Relaxed point defects in CdIn2GeN4 (I-42m)

Each is one defect in a periodic cell, named by the atoms that it adds and removes. Nearby atoms may have rearranged, and its site needn't be the most stable one. Unless it was free, the lattice is the bulk crystal's, which may come from another functional.

Nb in place of one Ge atom (Cd8Ge7In16N32Nb, charge +1), loosely relaxed in HSE06:
64
Lattice="-9.9397 0 0 0 -9.9397 0 -4.9699 -4.9699 9.2714" pbc="T T T"
Cd -9.941 -9.938 0.007
Cd -4.969 -9.939 0.004
Ge -2.486 -7.453 0.002
Cd -9.94 -4.97 0.004
Cd -4.971 -4.968 0.003
Ge -7.461 -2.477 0.002
N -6.367 -8.517 1.085
N -1.412 -8.528 1.11
N -8.515 -6.365 1.088
N -3.561 -6.38 1.099
N -6.384 -3.556 1.095
N -1.424 -3.573 1.084
N -8.534 -1.405 1.112
N -3.575 -1.424 1.087
In -7.412 -9.941 2.278
In -2.53 -9.936 2.276
In -9.944 -7.409 2.277
In -4.971 -7.446 2.315
In -7.447 -4.967 2.315
In -2.494 -4.969 2.314
In -9.94 -2.527 2.277
In -4.973 -2.493 2.315
N -11.056 -11.054 3.496
N -6.046 -11.016 3.532
N -3.893 -8.863 3.531
N -8.825 -8.823 3.496
N -11.017 -6.046 3.532
N -6.043 -6.042 3.531
N -8.864 -3.893 3.531
N -3.896 -3.895 3.53
Nb -9.947 -9.931 4.628
Ge -4.973 -9.936 4.632
Cd -2.52 -7.42 4.616
Ge -9.943 -4.966 4.632
Ge -4.973 -4.965 4.633
Cd -7.424 -2.516 4.614
Cd -7.423 -7.422 4.663
Cd -2.516 -2.515 4.663
N -3.897 -11.011 5.737
N -6.044 -8.866 5.741
N -8.869 -6.043 5.737
N -3.903 -6.037 5.739
N -11.013 -3.896 5.741
N -6.042 -3.898 5.741
N -8.833 -11.046 5.766
N -11.053 -8.826 5.777
In -9.941 -12.464 6.992
In -4.969 -12.431 6.957
In -12.469 -9.94 6.995
In -7.416 -9.937 6.993
In -9.939 -7.41 6.995
In -4.972 -7.444 6.957
In -12.436 -4.967 6.958
In -7.449 -4.97 6.957
N -13.502 -13.501 8.175
N -8.52 -13.516 8.183
N -6.363 -11.359 8.183
N -11.343 -11.344 8.159
N -13.517 -8.518 8.184
N -8.535 -8.535 8.159
N -11.36 -6.361 8.184
N -6.378 -6.377 8.174
Ge -12.424 -12.419 9.259
Ge -7.461 -7.455 9.259

Nb in place of one Ge atom (Cd8Ge7In16N32Nb, atomic moments summing to 0.6 μB), relaxed in HSE06:
64
Lattice="-9.9397 0 0 0 -9.9397 0 -4.9699 -4.9699 9.2714" pbc="T T T"
Cd -4.97 -9.939 0.001
Cd -0.003 -9.936 0.002
Ge -2.483 -7.457 0.006
Cd -9.939 -4.969 0.001
Cd -4.971 -4.969 0.001
Ge -7.461 -2.479 0.004
N -6.365 -8.517 1.086
N -1.408 -8.531 1.113
N -8.514 -6.362 1.085
N -3.561 -6.379 1.095
N -6.382 -3.557 1.096
N -1.422 -3.574 1.086
N -8.536 -1.403 1.107
N -3.577 -1.425 1.084
In -7.412 -9.942 2.274
In -2.536 -9.935 2.273
In -9.944 -7.404 2.273
In -4.968 -7.444 2.314
In -7.448 -4.965 2.314
In -2.495 -4.971 2.313
In -9.936 -2.527 2.274
In -4.973 -2.491 2.314
N -11.061 -11.057 3.491
N -6.047 -11.013 3.532
N -3.897 -8.863 3.534
N -8.823 -8.819 3.491
N -11.016 -6.042 3.532
N -6.041 -6.039 3.529
N -8.866 -3.892 3.533
N -3.9 -3.898 3.53
Nb -9.941 -9.938 4.633
Ge -4.972 -9.938 4.634
Cd -2.521 -7.419 4.612
Ge -9.942 -4.967 4.634
Ge -4.971 -4.968 4.636
Cd -7.422 -2.517 4.612
Cd -7.422 -7.419 4.66
Cd -2.521 -2.517 4.66
N -3.898 -11.013 5.738
N -6.046 -8.864 5.736
N -8.866 -6.042 5.738
N -3.9 -6.039 5.742
N -11.015 -3.894 5.736
N -6.041 -3.898 5.74
N -8.824 -11.055 5.78
N -11.057 -8.822 5.78
In -9.945 -12.469 6.997
In -4.971 -12.432 6.959
In -12.471 -9.942 6.996
In -7.41 -9.934 6.997
In -9.938 -7.407 6.997
In -4.975 -7.445 6.957
In -12.434 -4.964 6.958
In -7.447 -4.969 6.958
N -13.501 -13.498 8.175
N -8.519 -13.515 8.185
N -6.364 -11.36 8.186
N -11.346 -11.343 8.16
N -13.516 -8.516 8.182
N -8.536 -8.533 8.159
N -11.363 -6.362 8.184
N -6.381 -6.378 8.175
Ge -12.422 -12.42 9.262
Ge -7.459 -7.457 9.262

O in place of one N atom (Cd16Ge16In32N63O, charge +1), relaxed in r2SCAN:
128
Lattice="0 -9.9397 -9.2714 -9.9397 0 -9.2714 9.9397 0 -9.2714" pbc="T T T"
O 1.034 -8.907 -24.287
N -1.069 -8.852 -22.095
N 3.877 -8.86 -22.092
N 1.08 -6.064 -22.091
In -2.49 -9.939 -20.856
In 4.976 -7.455 -20.852
In 2.485 -4.965 -20.852
In 2.487 -9.938 -20.848
In 0.002 -7.454 -20.848
N -3.563 -8.53 -19.644
N 1.405 -8.536 -19.641
N 6.379 -8.539 -19.64
N -1.407 -6.379 -19.646
N 3.561 -6.379 -19.643
N 1.402 -3.561 -19.639
Cd -4.962 -9.937 -18.543
Ge -2.483 -7.456 -18.545
Ge 2.484 -7.456 -18.542
Cd -4.968 -4.969 -18.538
Cd -0.003 -4.973 -18.535
Cd 4.97 -4.97 -18.537
N -6.39 -8.526 -17.424
N -1.411 -8.531 -17.442
N 3.56 -8.533 -17.445
N 8.534 -8.543 -17.44
N -3.559 -6.378 -17.449
N 1.407 -6.38 -17.445
N 6.384 -6.383 -17.441
N -1.413 -3.563 -17.445
N 3.557 -3.557 -17.441
N 1.398 -1.406 -17.441
In -0.001 -7.456 -16.223
In 4.965 -7.455 -16.227
In -4.956 -7.45 -16.225
In -2.485 -4.973 -16.224
In 2.485 -4.975 -16.227
In -0.001 -2.505 -16.231
N -3.895 -8.863 -15.007
N 1.077 -8.863 -15.006
N 6.045 -8.862 -15.007
N 8.861 -6.06 -14.998
N -6.038 -6.039 -15.019
N -1.079 -6.049 -15.005
N 3.892 -6.049 -15.008
N -3.89 -3.891 -15.007
N 1.078 -3.895 -15.007
N 6.049 -3.891 -15.001
N -1.068 -1.069 -15.031
N 3.881 -1.08 -14.998
Ge -4.971 -9.937 -13.912
Cd -2.483 -7.456 -13.9
Cd 2.484 -7.456 -13.904
Cd 7.431 -7.452 -13.901
Cd -7.396 -7.397 -13.851
Ge -4.964 -4.964 -13.905
Ge -0.001 -4.973 -13.909
Ge 4.968 -4.972 -13.909
Cd -7.456 -2.483 -13.9
Cd -2.489 -2.489 -13.902
Cd 2.488 -2.508 -13.901
Cd 7.456 -2.484 -13.897
Ge -0.047 -0.048 -13.875
N -1.077 -8.866 -12.807
N 3.894 -8.865 -12.807
N -3.894 -6.047 -12.805
N 1.075 -6.047 -12.807
N 6.041 -6.046 -12.804
N -6.047 -3.894 -12.805
N -1.074 -3.888 -12.811
N 3.895 -3.899 -12.804
N 8.868 -3.905 -12.808
N -3.888 -1.075 -12.81
N 1.088 -1.069 -12.823
N 6.035 -1.073 -12.808
In 0 -7.457 -11.594
In 4.963 -7.454 -11.588
In -2.482 -4.969 -11.588
In 2.486 -4.977 -11.588
In 7.453 -4.971 -11.589
In -4.968 -2.483 -11.588
In 0.002 -2.49 -11.585
In 4.969 -2.488 -11.589
N 1.403 -8.538 -10.368
N -1.401 -6.377 -10.366
N 3.559 -6.382 -10.359
N -3.562 -3.563 -10.37
N 1.41 -3.564 -10.373
N 6.376 -3.565 -10.374
N -6.377 -1.402 -10.367
N -1.403 -1.404 -10.375
N 3.561 -1.408 -10.375
N 8.528 -1.413 -10.377
Ge -2.485 -7.455 -9.277
Ge 2.479 -7.462 -9.274
Cd 0.002 -4.962 -9.271
Ge -7.454 -2.485 -9.277
Ge -2.484 -2.484 -9.275
Ge 2.485 -2.483 -9.274
Ge 7.452 -2.489 -9.277
Cd -0.001 -0.001 -9.254
Cd 4.967 -0.003 -9.263
N 1.415 -6.391 -8.153
N -1.408 -3.561 -8.171
N 3.562 -3.56 -8.177
N -3.561 -1.408 -8.172
N 1.41 -1.411 -8.171
N 6.377 -1.414 -8.175
In -0.041 -7.412 -6.995
In -2.491 -4.965 -6.955
In 2.49 -4.956 -6.954
In -4.964 -2.491 -6.955
In -0.001 -2.483 -6.951
In 4.967 -2.486 -6.953
In -7.411 -0.042 -6.995
In -2.483 -0.001 -6.951
In 2.485 -0.001 -6.951
In 7.435 -0.002 -6.96
N 1.077 -3.895 -5.736
N -1.08 -1.081 -5.732
N 3.892 -1.08 -5.734
Ge 0.003 -4.971 -4.64
Ge -0.001 -0.001 -4.639
Ge 4.968 -0.002 -4.638
N 1.074 -1.077 -3.536
In -0.003 -2.487 -2.323
In -2.486 -0.003 -2.323
In 2.483 -0.001 -2.323
Cd -0.009 -0.009 -0.018

O in place of one N atom (Cd8Ge8In16N31O, charge +1), loosely relaxed in HSE06:
64
Lattice="-9.9397 0 0 0 -9.9397 0 -4.9699 -4.9699 9.2714" pbc="T T T"
Cd -4.968 -9.937 0.002
Cd -4.973 -4.968 0.01
Cd -0.001 -4.964 0.002
Ge -2.492 -2.484 -0.001
N -6.395 -8.522 1.115
N -1.409 -8.536 1.103
N -8.526 -6.39 1.117
N -3.557 -6.38 1.102
N -6.386 -3.551 1.099
N -1.415 -3.561 1.101
N -8.542 -1.404 1.106
N -3.565 -1.41 1.104
In -7.41 -9.979 2.273
In -2.501 -9.938 2.313
In -9.984 -7.405 2.273
In -4.965 -7.447 2.316
In -7.452 -4.959 2.315
In -2.493 -4.964 2.318
In -9.945 -2.497 2.312
In -4.971 -2.488 2.318
N -11.009 -11.006 3.516
N -6.061 -11.015 3.542
O -8.911 -8.906 3.522
N -3.899 -8.862 3.531
N -11.019 -6.056 3.541
N -6.039 -6.035 3.522
N -8.865 -3.896 3.531
N -3.891 -3.887 3.538
Cd -2.489 -12.425 4.644
Ge -4.976 -9.933 4.63
Cd -2.504 -7.452 4.64
Ge -9.94 -4.968 4.629
Ge -4.97 -4.961 4.636
Cd -7.455 -2.501 4.641
Ge -9.991 -9.985 4.672
Cd -7.394 -7.39 4.697
N -8.858 -11.005 5.725
N -3.9 -11.005 5.733
N -11.008 -8.853 5.727
N -6.064 -8.861 5.726
N -8.865 -6.06 5.723
N -3.9 -6.044 5.737
N -11.008 -3.895 5.735
N -6.048 -3.897 5.74
In -4.971 -12.423 6.95
In -12.428 -4.966 6.949
In -9.941 -12.427 6.96
In -12.432 -9.937 6.958
In -7.455 -9.936 6.97
In -4.971 -7.451 6.959
In -9.941 -7.449 6.97
In -7.458 -4.967 6.96
N -13.504 -13.501 8.167
N -8.532 -13.5 8.172
N -11.349 -11.346 8.171
N -6.374 -11.347 8.17
N -13.503 -8.529 8.17
N -8.537 -8.533 8.173
N -11.351 -6.37 8.17
N -6.385 -6.381 8.168
Ge -12.432 -12.425 9.263
Ge -7.456 -12.418 9.267
Ge -12.428 -7.448 9.266
Cd -4.977 -4.973 9.257

O in place of one N atom (Cd8Ge8In16N31O, atomic moments summing to 0.6 μB), relaxed in HSE06:
64
Lattice="-9.9397 0 0 0 -9.9397 0 -4.9699 -4.9699 9.2714" pbc="T T T"
Cd -4.973 -4.969 0.005
Ge -2.488 -2.484 0
N -6.392 -8.524 1.113
N -1.409 -8.535 1.106
N -8.527 -6.387 1.11
N -3.558 -6.378 1.1
N -6.382 -3.552 1.101
N -1.413 -3.56 1.103
N -8.54 -1.404 1.104
N -3.564 -1.409 1.101
In -7.417 -9.973 2.279
In -2.501 -9.938 2.315
In -9.976 -7.409 2.279
In -4.966 -7.447 2.314
In -7.453 -4.963 2.314
In -2.493 -4.965 2.319
In -9.942 -2.495 2.315
In -4.968 -2.485 2.319
N -11.011 -11.007 3.519
N -6.059 -11.013 3.54
O -8.915 -8.909 3.528
N -3.902 -8.862 3.531
N -11.018 -6.053 3.541
N -6.037 -6.032 3.521
N -8.865 -3.898 3.531
N -3.893 -3.887 3.537
Cd -2.49 -12.425 4.642
Ge -4.976 -9.933 4.632
Cd -2.502 -7.451 4.637
Ge -9.938 -4.97 4.631
Ge -4.967 -4.962 4.637
Cd -7.456 -2.498 4.637
Ge -9.993 -9.987 4.676
Cd -7.4 -7.395 4.683
N -8.859 -11.008 5.729
N -3.901 -11.006 5.734
N -11.012 -8.853 5.728
N -6.064 -8.857 5.723
N -8.862 -6.06 5.725
N -3.899 -6.043 5.739
N -11.01 -3.896 5.733
N -6.049 -3.895 5.738
In -9.944 -12.43 6.961
In -4.973 -12.422 6.951
In -12.433 -9.937 6.96
In -7.455 -9.933 6.966
In -9.94 -7.451 6.967
In -4.971 -7.453 6.959
In -12.426 -4.966 6.95
In -7.457 -4.964 6.96
N -13.505 -13.5 8.167
N -8.532 -13.499 8.172
N -11.352 -11.347 8.17
N -6.378 -11.347 8.17
N -13.502 -8.527 8.171
N -8.535 -8.53 8.174
N -11.351 -6.373 8.17
N -6.384 -6.38 8.168
Cd -9.938 -14.907 9.27
Ge -12.432 -12.427 9.264
Ge -7.456 -12.42 9.269
Cd -4.971 -9.934 9.27
Ge -12.425 -7.45 9.268
Cd -4.976 -4.971 9.26

Te in place of one N atom (Cd8Ge8In16N31Te, charge +1), loosely relaxed in r2SCAN:
64
Lattice="-9.9397 0 0 0 -9.9397 0 -4.9699 -4.9699 9.2714" pbc="T T T"
Cd -9.94 -9.939 0.036
N -6.282 -8.516 0.979
N -1.475 -8.536 1.044
N -8.517 -6.283 0.985
N -8.541 -1.477 1.045
N -3.573 -6.359 1.098
N -6.36 -3.569 1.1
N -1.415 -3.542 1.092
N -3.544 -1.413 1.092
In -7.116 -10.182 1.987
In -10.18 -7.119 1.995
In -2.497 -9.938 2.326
In -4.972 -7.455 2.305
In -7.458 -4.968 2.306
In -2.536 -4.913 2.302
In -9.942 -2.493 2.328
In -4.912 -2.533 2.302
N -5.987 -11.087 3.54
N -3.908 -8.865 3.534
Te -8.691 -8.699 3.539
N -11.088 -5.987 3.54
N -5.989 -5.988 3.493
N -8.868 -3.905 3.536
N -11.1 -11.097 3.567
N -3.875 -3.875 3.555
Ge -4.966 -9.95 4.641
Cd -2.489 -7.463 4.625
Ge -9.956 -4.96 4.642
Ge -4.942 -4.939 4.633
Cd -7.465 -2.485 4.625
Cd -2.536 -2.533 4.703
Ge -10.171 -10.166 4.868
Cd -7.143 -7.135 4.968
N -3.924 -11.045 5.747
N -3.894 -6.049 5.725
N -11.05 -3.92 5.748
N -6.051 -3.891 5.723
N -8.905 -11.118 5.824
N -11.122 -8.902 5.825
N -5.996 -8.889 5.802
N -8.893 -5.99 5.805
In -7.477 -9.946 6.943
In -9.951 -7.472 6.944
In -9.997 -12.51 7.012
In -4.996 -12.439 6.969
In -12.513 -9.994 7.012
In -4.924 -7.435 6.99
In -12.443 -4.992 6.97
In -7.435 -4.921 6.99
N -13.52 -13.516 8.181
N -8.546 -13.511 8.166
N -11.353 -11.351 8.164
N -6.404 -11.352 8.169
N -13.513 -8.548 8.168
N -8.536 -8.533 8.158
N -11.356 -6.403 8.172
N -6.37 -6.368 8.164
Ge -12.429 -12.424 9.243
Ge -7.522 -12.411 9.24
Cd -9.95 -9.947 9.248
Cd -5.033 -9.868 9.193
Ge -12.416 -7.519 9.241
Ge -7.453 -7.449 9.247
Cd -9.866 -5.03 9.189

Te in place of one N atom (Cd8Ge8In16N31Te, charge +1), loosely relaxed in HSE06:
64
Lattice="-9.9397 0 0 0 -9.9397 0 -4.9699 -4.9699 9.2714" pbc="T T T"
Cd -9.94 -9.938 0.036
N -6.289 -8.513 0.989
N -1.479 -8.534 1.049
N -8.516 -6.288 0.995
N -3.572 -6.362 1.098
N -6.363 -3.568 1.097
N -1.418 -3.541 1.092
N -8.539 -1.478 1.052
N -3.542 -1.416 1.095
In -7.127 -10.174 1.997
In -10.175 -7.128 2.003
In -2.5 -9.938 2.329
In -4.97 -7.454 2.307
In -7.456 -4.965 2.308
In -2.532 -4.918 2.301
In -9.942 -2.498 2.33
In -4.918 -2.531 2.302
N -5.988 -11.082 3.536
N -3.906 -8.865 3.534
Te -8.713 -8.716 3.518
N -11.082 -5.989 3.536
N -5.984 -5.982 3.493
N -8.866 -3.905 3.535
N -3.876 -3.877 3.547
N -11.103 -11.102 3.564
Ge -4.966 -9.947 4.64
Cd -2.488 -7.462 4.627
Ge -9.955 -4.959 4.641
Ge -4.94 -4.935 4.635
Cd -7.464 -2.485 4.626
Cd -2.539 -2.536 4.702
Ge -10.178 -10.171 4.864
Cd -7.146 -7.14 4.948
N -3.926 -11.041 5.749
N -3.892 -6.044 5.728
N -6.046 -3.889 5.729
N -8.911 -11.114 5.822
N -11.117 -8.908 5.824
N -5.998 -8.888 5.801
N -8.892 -5.993 5.8
N -11.045 -3.923 5.752
In -7.477 -9.946 6.944
In -9.949 -7.473 6.945
In -9.994 -12.51 7.014
In -4.994 -12.436 6.972
In -12.513 -9.991 7.014
In -4.924 -7.433 6.987
In -12.441 -4.992 6.974
In -7.435 -4.923 6.986
N -13.519 -13.516 8.18
N -8.541 -13.511 8.165
N -11.357 -11.355 8.164
N -6.404 -11.351 8.17
N -13.512 -8.542 8.167
N -8.533 -8.531 8.155
N -11.352 -6.402 8.172
N -6.37 -6.369 8.16
Ge -12.433 -12.425 9.243
Ge -7.519 -12.411 9.24
Cd -9.95 -9.947 9.245
Cd -5.028 -9.866 9.196
Ge -12.417 -7.513 9.24
Ge -7.453 -7.447 9.245
Cd -9.864 -5.025 9.195

Te in place of one N atom (Cd8Ge8In16N31Te, atomic moments summing to 0.6 μB), loosely relaxed in HSE06:
64
Lattice="-9.9397 0 0 0 -9.9397 0 -4.9699 -4.9699 9.2714" pbc="T T T"
Cd -9.942 -9.94 0.033
N -6.295 -8.517 0.993
N -1.479 -8.533 1.049
N -8.52 -6.29 0.992
N -3.576 -6.364 1.092
N -6.367 -3.57 1.095
N -1.421 -3.543 1.089
N -8.539 -1.476 1.051
N -3.548 -1.416 1.088
In -7.127 -10.177 2
In -10.183 -7.118 1.994
In -2.504 -9.942 2.324
In -4.971 -7.454 2.305
In -7.458 -4.967 2.306
In -2.539 -4.917 2.295
In -9.946 -2.499 2.326
In -4.919 -2.533 2.297
N -5.988 -11.086 3.536
N -3.911 -8.868 3.533
Te -8.736 -8.727 3.49
N -11.089 -5.985 3.534
N -5.989 -5.986 3.493
N -8.872 -3.907 3.534
N -3.882 -3.879 3.544
N -11.104 -11.1 3.567
Ge -4.966 -9.954 4.642
Cd -2.491 -7.464 4.625
Ge -9.96 -4.961 4.642
Ge -4.944 -4.94 4.634
Cd -7.467 -2.489 4.626
Cd -2.543 -2.539 4.695
Ge -10.183 -10.178 4.874
Cd -7.152 -7.149 4.939
N -3.895 -6.046 5.728
N -11.049 -3.92 5.75
N -6.048 -3.893 5.727
N -8.914 -11.118 5.826
N -3.924 -11.044 5.751
N -11.122 -8.91 5.826
N -6.001 -8.89 5.794
N -8.893 -5.995 5.795
In -7.476 -9.948 6.943
In -9.953 -7.471 6.942
In -9.998 -12.511 7.013
In -4.998 -12.439 6.97
In -12.513 -9.992 7.015
In -4.931 -7.435 6.983
In -12.443 -4.992 6.971
In -7.438 -4.926 6.983
N -13.521 -13.516 8.178
N -8.544 -13.51 8.161
N -11.36 -11.357 8.163
N -6.406 -11.353 8.168
N -13.514 -8.54 8.163
N -8.536 -8.531 8.151
N -11.357 -6.402 8.171
N -6.374 -6.37 8.159
Ge -12.432 -12.428 9.245
Ge -7.519 -12.413 9.239
Cd -9.953 -9.948 9.243
Cd -5.029 -9.864 9.19
Ge -12.419 -7.513 9.241
Ge -7.455 -7.449 9.244
Cd -9.868 -5.023 9.192

W in place of one Cd atom (Cd7Ge8In16N32W, charge +4), loosely relaxed in r2SCAN:
64
Lattice="-9.9397 0 0 0 -9.9397 0 -4.9699 -4.9699 9.2714" pbc="T T T"
Cd -4.967 -9.94 0.003
Cd -9.939 -4.972 0.003
Ge -7.464 -7.464 0.073
Ge -2.473 -2.474 0.073
N -1.161 -8.777 0.948
N -8.789 -1.15 0.935
N -6.394 -8.57 1.096
N -8.57 -6.399 1.098
N -3.491 -6.447 1.09
N -6.446 -3.493 1.091
N -1.369 -3.545 1.096
N -3.54 -1.369 1.098
In -4.959 -7.469 2.302
In -7.468 -4.962 2.303
In -2.47 -4.98 2.303
In -4.977 -2.472 2.303
In -2.491 -9.994 2.399
In -7.446 -9.881 2.4
In -9.884 -7.449 2.398
In -9.998 -2.494 2.401
N -6.056 -11.019 3.527
N -3.879 -8.861 3.526
N -11.018 -6.062 3.525
N -6.049 -6.054 3.477
N -8.861 -3.885 3.528
N -3.886 -3.891 3.478
N -11.012 -11.015 3.599
N -8.865 -8.868 3.598
Cd -7.478 -12.401 4.639
Ge -4.97 -9.939 4.628
Cd -12.404 -7.475 4.636
Cd -7.433 -7.432 4.638
Ge -9.94 -4.972 4.629
Ge -4.971 -4.97 4.561
Cd -2.508 -2.507 4.641
Ge -9.941 -9.938 4.704
N -3.892 -11.022 5.737
N -6.044 -8.852 5.735
N -8.856 -6.048 5.738
N -3.898 -6.042 5.673
N -11.027 -3.896 5.736
N -6.042 -3.898 5.669
N -8.86 -11.017 5.791
N -11.02 -8.858 5.79
In -5.027 -12.412 6.863
In -4.916 -7.464 6.868
In -12.415 -5.025 6.868
In -7.466 -4.915 6.864
In -9.95 -12.438 6.961
In -12.439 -9.948 6.963
In -7.44 -9.927 6.962
In -9.931 -7.44 6.964
N -8.515 -13.541 8.167
N -11.414 -11.413 8.177
N -6.339 -11.364 8.167
N -13.541 -8.514 8.171
N -8.465 -8.464 8.179
N -11.365 -6.339 8.172
N -13.743 -13.742 8.316
N -6.138 -6.136 8.319
Ge -7.448 -12.432 9.188
Ge -12.432 -7.449 9.189
Cd -9.937 -9.941 9.266
W -4.972 -4.966 9.26

W in place of one Cd atom (Cd7Ge8In16N32W, charge +2), loosely relaxed in r2SCAN:
64
Lattice="-9.9397 0 0 0 -9.9397 0 -4.9699 -4.9699 9.2714" pbc="T T T"
W -9.942 -9.938 0.006
Cd 0.001 -4.972 -0.001
Cd -4.968 -0.001 0
Ge -7.473 -7.472 0.08
Ge -2.467 -2.466 0.082
N -1.245 -8.694 0.921
N -8.702 -1.236 0.907
N -6.38 -8.56 1.118
N -8.561 -6.383 1.12
N -3.497 -6.443 1.084
N -1.379 -3.56 1.118
N -6.434 -3.506 1.075
N -3.557 -1.379 1.121
In -4.95 -7.466 2.307
In -7.466 -4.95 2.306
In -2.474 -4.99 2.307
In -4.989 -2.474 2.306
In -2.472 -9.963 2.361
In -7.475 -9.911 2.356
In -9.915 -7.467 2.362
In -9.967 -2.464 2.355
N -6.071 -11.011 3.531
N -3.871 -8.868 3.536
N -11.012 -6.069 3.536
N -6.045 -6.047 3.485
N -8.869 -3.869 3.531
N -3.893 -3.895 3.485
N -11.013 -11.009 3.578
N -8.869 -8.866 3.578
Ge -4.97 -9.94 4.633
Cd -7.437 -7.436 4.615
Ge -9.939 -4.97 4.633
Ge -4.97 -4.97 4.578
Cd -2.503 -2.502 4.614
Cd -7.474 -12.406 4.652
Ge -9.941 -9.938 4.686
Cd -12.408 -7.472 4.654
N -3.898 -11.038 5.736
N -6.039 -8.839 5.735
N -8.84 -6.041 5.736
N -3.9 -6.039 5.689
N -11.039 -3.899 5.735
N -6.043 -3.897 5.68
N -8.865 -11.013 5.781
N -11.015 -8.863 5.779
In -5.004 -12.441 6.902
In -4.937 -7.441 6.906
In -12.438 -5.003 6.906
In -7.437 -4.938 6.903
In -9.957 -12.437 6.96
In -12.435 -9.957 6.961
In -7.442 -9.92 6.96
In -9.921 -7.444 6.961
N -8.528 -13.533 8.145
N -6.347 -11.351 8.146
N -13.53 -8.53 8.148
N -11.35 -6.35 8.149
N -11.41 -11.412 8.186
N -8.467 -8.468 8.187
N -13.696 -13.694 8.343
N -6.186 -6.185 8.344
Ge -7.438 -12.442 9.187
Ge -12.44 -7.44 9.189
Cd -9.933 -9.945 9.263

W in place of one Cd atom (Cd7Ge8In16N32W, charge +3, atomic moments summing to 0.9 μB), loosely relaxed in r2SCAN:
64
Lattice="-9.9397 0 0 0 -9.9397 0 -4.9699 -4.9699 9.2714" pbc="T T T"
Cd -9.939 -4.972 0.001
Cd -4.968 0 0.001
Ge -7.47 -7.47 0.076
Ge -2.47 -2.469 0.076
N -1.224 -8.716 0.918
N -8.723 -1.216 0.908
N -6.385 -8.564 1.111
N -8.563 -6.388 1.112
N -3.497 -6.443 1.085
N -1.376 -3.554 1.11
N -6.442 -3.498 1.083
N -3.551 -1.376 1.112
In -4.956 -7.465 2.306
In -7.464 -4.956 2.305
In -2.474 -4.984 2.306
In -4.983 -2.475 2.305
In -2.482 -9.967 2.37
In -7.457 -9.91 2.37
In -9.911 -7.458 2.37
In -9.969 -2.483 2.369
N -6.062 -11.02 3.533
N -3.875 -8.861 3.532
N -11.018 -6.065 3.532
N -6.045 -6.048 3.486
N -8.86 -3.878 3.533
N -3.89 -3.893 3.487
N -11.008 -11.011 3.571
N -8.868 -8.872 3.571
Ge -4.97 -9.939 4.63
Cd -7.44 -7.439 4.619
Ge -9.94 -4.97 4.63
Ge -4.97 -4.969 4.578
Cd -2.5 -2.499 4.621
Cd -7.471 -12.409 4.656
Ge -9.941 -9.939 4.685
Cd -12.411 -7.469 4.654
N -3.891 -11.027 5.734
N -6.045 -8.846 5.732
N -8.85 -6.049 5.733
N -3.901 -6.037 5.696
N -11.032 -3.894 5.733
N -6.038 -3.901 5.694
N -8.864 -11.014 5.782
N -11.015 -8.863 5.78
In -5 -12.424 6.892
In -4.94 -7.453 6.895
In -12.426 -4.999 6.896
In -7.454 -4.94 6.892
In -9.953 -12.437 6.96
In -12.435 -9.95 6.962
In -7.442 -9.926 6.96
In -9.929 -7.443 6.962
N -8.522 -13.535 8.153
N -11.409 -11.409 8.184
N -6.345 -11.357 8.154
N -13.534 -8.522 8.156
N -8.47 -8.47 8.183
N -11.357 -6.345 8.157
N -13.69 -13.69 8.345
N -6.19 -6.189 8.345
Ge -7.438 -12.442 9.191
Ge -12.442 -7.437 9.191
Cd -9.938 -9.941 9.268
W -4.972 -4.967 9.263

W in place of one Cd atom (Cd7Ge8In16N32W, charge +4), loosely relaxed in HSE06:
64
Lattice="-9.9397 0 0 0 -9.9397 0 -4.9699 -4.9699 9.2714" pbc="T T T"
Cd -4.967 -9.94 0.004
Cd -9.939 -4.972 0.003
Ge -7.46 -7.457 0.073
Ge -2.481 -2.479 0.073
N -1.162 -8.777 0.959
N -8.788 -1.152 0.953
N -6.394 -8.562 1.096
N -3.487 -6.452 1.098
N -8.564 -6.397 1.101
N -6.451 -3.488 1.094
N -1.377 -3.546 1.096
N -3.542 -1.376 1.1
In -4.956 -7.47 2.306
In -7.467 -4.958 2.305
In -2.469 -4.983 2.307
In -4.981 -2.471 2.306
In -2.494 -10.008 2.403
In -7.439 -9.865 2.405
In -9.871 -7.446 2.403
In -10.015 -2.5 2.406
N -6.056 -11.013 3.525
N -3.875 -8.866 3.523
N -11.012 -6.064 3.523
N -6.047 -6.052 3.473
N -8.865 -3.883 3.525
N -3.886 -3.891 3.473
N -11.013 -11.016 3.6
N -8.862 -8.866 3.6
Cd -7.48 -12.399 4.636
Ge -4.97 -9.937 4.628
Cd -12.4 -7.478 4.635
Cd -7.429 -7.428 4.642
Ge -9.942 -4.969 4.628
Ge -4.971 -4.967 4.556
Cd -2.511 -2.51 4.643
Ge -9.942 -9.937 4.702
N -3.899 -11.023 5.739
N -6.038 -8.851 5.741
N -8.856 -6.041 5.739
N -3.9 -6.039 5.668
N -11.028 -3.901 5.741
N -6.041 -3.899 5.668
N -8.865 -11.015 5.792
N -11.018 -8.862 5.794
In -5.038 -12.41 6.861
In -4.901 -7.466 6.865
In -12.414 -5.037 6.865
In -7.47 -4.901 6.862
In -9.951 -12.44 6.96
In -12.44 -9.95 6.962
In -7.44 -9.928 6.96
In -9.928 -7.44 6.962
N -8.516 -13.537 8.166
N -11.415 -11.416 8.171
N -6.342 -11.363 8.166
N -13.536 -8.516 8.17
N -8.463 -8.464 8.171
N -11.363 -6.343 8.169
N -13.744 -13.743 8.308
N -6.139 -6.138 8.306
Ge -7.453 -12.426 9.184
Ge -12.426 -7.452 9.182
Cd -9.937 -9.942 9.268
W -4.972 -4.97 9.26
